Relaxed structures: P63/mmc WS2(0001) on Pmn21 AgCd2GaS4(110)

8 cells of WS2(0001) on 1 of AgCd2GaS4(110), with [11-20] along [001]; the film is strained by +4.3% and −2.8% in the plane and +0.3% along its normal. The learned potential PET-MAD placed the film on the substrate, for up to three pairs of terminations. DFT then relaxed up to 6 Å on each side of the interface, with the rest of the substrate held and the rest of the film rigid, and the same atoms of each slab alone.

The interface (10 Ag, 20 Cd, 10 Ga, 104 S and 32 W atoms), relaxed in r2SCAN+rVV10:
176
Lattice="6.6091 0 0 0 10.6688 0 0 0 64" pbc="T T F"
S 2.608 1.434 7.25
S 5.817 4.287 7.704
Ag 0.316 2.09 7.818
Cd 3.55 3.474 8.207
S 2.611 8.671 8.448
Ga 3.265 0.118 8.938
S 5.586 0.179 8.952
Cd 0.244 8.737 9.078
Ga 6.561 4.816 9.734
S 2.227 4.896 9.795
S 5.804 6.901 10.336
Cd 3.289 7.12 10.302
S 2.552 0.924 10.984
Cd 0.01 1.098 11.097
S 5.823 3.457 11.434
Ag 3.278 3.331 11.519
Ag 0.008 7.913 12.488
S 2.542 7.794 12.628
Cd 3.335 10.179 12.927
S 5.872 10.296 13.036
Cd 0.03 4.174 13.717
S 2.567 4.301 13.815
Ga 3.316 6.408 14.262
S 5.591 6.4 14.271
Ga 0.011 0.412 15.042
S 2.287 0.42 15.033
S 5.872 2.519 15.49
Cd 3.335 2.646 15.587
S 2.567 7.193 16.268
Cd 0.03 7.31 16.377
S 5.847 9.694 16.676
Ag 3.312 9.575 16.816
Ag 0.008 3.448 17.751
S 2.542 3.329 17.892
Cd 3.335 5.713 18.19
S 5.872 5.83 18.299
Cd 0.03 10.377 18.98
S 2.567 10.504 19.078
Ga 3.316 1.943 19.525
S 5.591 1.935 19.535
Ga 0.011 6.615 20.305
S 2.287 6.623 20.296
S 5.872 8.722 20.753
Cd 3.335 8.849 20.851
S 2.567 2.727 21.531
Cd 0.03 2.844 21.641
S 5.847 5.229 21.939
Ag 3.312 5.11 22.079
Ag 0.008 9.651 23.015
S 2.542 9.532 23.155
Cd 3.335 1.248 23.453
S 5.872 1.365 23.563
Cd 0.03 5.912 24.243
S 2.567 6.039 24.341
Ga 3.316 8.146 24.788
S 5.591 8.138 24.798
Ga 0.011 2.149 25.569
S 2.287 2.157 25.559
S 5.872 4.256 26.016
Cd 3.335 4.383 26.114
S 2.567 8.931 26.794
Cd 0.03 9.047 26.904
S 5.847 0.763 27.202
Ag 3.312 0.644 27.343
Ag 6.565 5.192 28.32
S 2.504 5.08 28.409
Cd 3.293 7.455 28.747
S 5.838 7.62 28.807
Cd 6.587 1.44 29.522
S 2.503 1.589 29.523
S 5.526 3.647 30.063
Ga 3.25 3.689 30.069
Ga 6.545 8.461 30.821
S 2.253 8.356 30.906
Cd 3.515 10.477 30.9
S 5.913 10.563 31.394
Cd 0.241 5.027 31.696
S 2.494 4.17 32.112
Ag 3.492 6.424 32.098
S 5.825 7.109 32.44
S 2.437 0.338 35.168
S 5.739 0.342 35.171
S 0.775 3.013 35.177
S 4.094 3.011 35.178
S 2.432 5.69 35.183
S 5.738 5.654 35.204
S 0.792 8.346 35.179
S 4.081 8.345 35.177
W 0.782 1.207 36.724
W 4.088 1.208 36.728
W 2.436 3.876 36.726
W 0.78 6.546 36.737
W 4.087 6.544 36.736
W 2.435 9.21 36.736
W 5.742 9.21 36.726
W 5.738 3.866 36.753
S 2.434 0.346 38.281
S 5.741 0.343 38.28
S 0.792 3.003 38.287
S 4.078 3.004 38.29
S 2.434 5.677 38.287
S 5.738 5.677 38.297
S 0.78 8.348 38.289
S 4.091 8.348 38.287
S 2.436 2.272 41.45
S 5.74 2.272 41.45
S 0.783 4.939 41.45
S 4.088 4.939 41.45
S 2.436 7.607 41.45
S 5.74 7.607 41.45
S 0.783 10.274 41.45
S 4.088 10.274 41.45
W 0.784 1.404 43.006
W 4.088 1.404 43.006
W 2.436 4.071 43.006
W 5.741 4.071 43.006
W 0.784 6.739 43.006
W 4.088 6.739 43.006
W 2.436 9.406 43.006
W 5.741 9.406 43.006
S 2.434 2.274 44.562
S 5.739 2.274 44.562
S 0.782 4.941 44.562
S 4.087 4.941 44.562
S 2.434 7.608 44.562
S 5.739 7.608 44.562
S 0.782 10.275 44.562
S 4.087 10.275 44.562
S 0.782 1.399 47.681
S 4.087 1.399 47.681
S 2.434 4.066 47.681
S 5.739 4.066 47.681
S 0.782 6.734 47.681
S 4.087 6.734 47.681
S 2.434 9.401 47.681
S 5.739 9.401 47.681
W 2.434 2.268 49.235
W 5.739 2.268 49.235
W 0.782 4.935 49.235
W 4.087 4.935 49.235
W 2.434 7.602 49.235
W 5.739 7.602 49.235
W 0.782 10.269 49.235
W 4.087 10.269 49.235
S 0.783 1.398 50.789
S 4.087 1.398 50.789
S 2.435 4.065 50.789
S 5.739 4.065 50.789
S 0.783 6.732 50.789
S 4.087 6.732 50.789
S 2.435 9.4 50.789
S 5.739 9.4 50.789
S 2.439 2.246 53.851
S 5.743 2.246 53.851
S 0.786 4.913 53.851
S 4.091 4.913 53.851
S 2.439 7.58 53.851
S 5.743 7.58 53.851
S 0.786 10.247 53.851
S 4.091 10.247 53.851
W 0.786 1.378 55.406
W 4.09 1.378 55.406
W 2.438 4.045 55.406
W 5.743 4.045 55.406
W 0.786 6.712 55.406
W 4.09 6.712 55.406
W 2.438 9.38 55.406
W 5.743 9.38 55.406
S 2.438 2.249 56.962
S 5.743 2.249 56.962
S 0.786 4.916 56.962
S 4.091 4.916 56.962
S 2.438 7.584 56.962
S 5.743 7.584 56.962
S 0.786 10.251 56.962
S 4.091 10.251 56.962

The strained slab of P63/mmc WS2(0001) alone (64 S and 32 W atoms), relaxed in r2SCAN+rVV10:
96
Lattice="6.6091 0 0 0 10.6688 0 0 0 35.84" pbc="T T F"
S 2.431 0.34 7.009
S 5.735 0.34 7.009
S 0.779 3.007 7.009
S 4.083 3.007 7.009
S 2.431 5.674 7.009
S 5.735 5.674 7.009
S 0.779 8.341 7.009
S 4.083 8.341 7.009
W 0.778 1.205 8.563
W 4.083 1.205 8.563
W 2.431 3.873 8.563
W 5.735 3.873 8.563
W 0.778 6.54 8.563
W 4.083 6.54 8.563
W 2.431 9.207 8.563
W 5.736 9.207 8.563
S 2.431 0.34 10.115
S 5.735 0.34 10.115
S 0.779 3.007 10.115
S 4.083 3.007 10.115
S 2.431 5.675 10.115
S 5.735 5.675 10.115
S 0.778 8.342 10.115
S 4.083 8.342 10.115
S 2.432 2.218 13.211
S 5.737 2.218 13.211
S 0.78 4.886 13.211
S 4.084 4.886 13.211
S 2.432 7.553 13.211
S 5.737 7.553 13.211
S 0.78 10.22 13.211
S 4.084 10.22 13.211
W 0.78 1.35 14.767
W 4.085 1.35 14.767
W 2.432 4.018 14.767
W 5.737 4.018 14.767
W 0.78 6.685 14.767
W 4.085 6.685 14.767
W 2.432 9.352 14.767
W 5.737 9.352 14.767
S 2.431 2.22 16.323
S 5.735 2.22 16.323
S 0.778 4.887 16.323
S 4.083 4.887 16.323
S 2.431 7.554 16.323
S 5.735 7.554 16.323
S 0.778 10.222 16.323
S 4.083 10.222 16.323
S 0.778 1.345 19.442
S 4.083 1.345 19.442
S 2.43 4.013 19.442
S 5.735 4.013 19.442
S 0.778 6.68 19.442
S 4.083 6.68 19.442
S 2.43 9.347 19.442
S 5.735 9.347 19.442
W 2.43 2.214 20.996
W 5.735 2.214 20.996
W 0.778 4.881 20.996
W 4.083 4.881 20.996
W 2.43 7.548 20.996
W 5.735 7.548 20.996
W 0.778 10.215 20.996
W 4.083 10.215 20.996
S 0.779 1.344 22.55
S 4.083 1.344 22.55
S 2.431 4.011 22.55
S 5.736 4.011 22.55
S 0.779 6.678 22.55
S 4.083 6.678 22.55
S 2.431 9.346 22.55
S 5.736 9.346 22.55
S 2.435 2.192 25.612
S 5.739 2.192 25.612
S 0.782 4.859 25.612
S 4.087 4.859 25.612
S 2.435 7.526 25.612
S 5.739 7.526 25.612
S 0.782 10.194 25.612
S 4.087 10.194 25.612
W 0.782 1.324 27.167
W 4.087 1.324 27.167
W 2.434 3.991 27.167
W 5.739 3.991 27.167
W 0.782 6.659 27.167
W 4.087 6.659 27.167
W 2.434 9.326 27.167
W 5.739 9.326 27.167
S 2.434 2.195 28.723
S 5.739 2.195 28.723
S 0.782 4.863 28.723
S 4.087 4.863 28.723
S 2.434 7.53 28.723
S 5.739 7.53 28.723
S 0.782 10.197 28.723
S 4.087 10.197 28.723
